Computed properties of BaInTaO5 (C2/c)

The starting structure is a guess, made by putting other elements into a known structure and scaling its cell.

HSE06: hybrid DFT, gave the structure
r2SCAN: meta-GGA DFT, relaxed for itself
MACE-MPA-0+D3(BJ): machine-learned potential, relaxed for itself

Computing times, on virtual CPUs of a shared AMD EPYC server
Method | k-points | One run
HSE06 | 5×5×4 | 55 s on 4 CPUs
r2SCAN | 5×5×4 | 91 s on 1 CPU
r2SCAN+D3(BJ)-ATM | 5×5×4 | 47 s on 1 CPU
HSE12s | 3×3×2 | 61 s on 1 CPU
MACE-MPA-0+D3(BJ) | n/a | under 1 s on 1 CPU
One run is the wall time to compute the 16-atom cell from scratch, at fixed geometry with those k-points, plus any analysis of its bands, orbitals and charges, which differs between methods. Semilocal runs correct the energies, forces and stresses of HSE12s for a coarse k-mesh, and a single run's time leaves them out.

The crystal is monoclinic (C2/c). Its primitive cell in fractional coordinates:
a, b, c = 6.1, 6.1, 7.736 Å; α, β, γ = 104.23°, 104.23°, 106.52°
O 0.9543 0.0457 0.75
O 0.0457 0.9543 0.25
O 0.8997 0.283 0.0825
O 0.1003 0.717 0.9175
O 0.717 0.1003 0.4175
O 0.283 0.8997 0.5825
O 0.773 0.6589 0.4116
O 0.227 0.3411 0.5884
O 0.3411 0.227 0.0884
O 0.6589 0.773 0.9116
In 0.3085 0.6915 0.75
In 0.6915 0.3085 0.25
Ba 0.6743 0.3257 0.75
Ba 0.3257 0.6743 0.25
Ta 0 0 0.5
Ta 0 0 0

Ba has 7 O at 2.71 to 2.75 Å; Ta has 6 O at 1.98 to 2.00 Å; In has 4 O at 2.03 to 2.04 Å.

At 0 K, PBEsol in a DFT program finds it unstable against strain.

Property | HSE06 | r2SCAN | MACE-MPA-0+D3(BJ)
Band gap (eV) | 4.27 | 3.23 | n/a
Formation energy (eV/atom) | −2.597 | −2.762 | −2.708
Volume per atom (Å³) | 15.73 | 15.67 | 15.98
Harmonic-mean electron mass (m_e) | n/a | 0.461 | n/a
Harmonic-mean hole mass (m_e) | n/a | 3.58 | n/a
Highest TO phonon at Γ (cm⁻¹) | n/a | n/a | 833

In HSE06 the gap is nearly direct.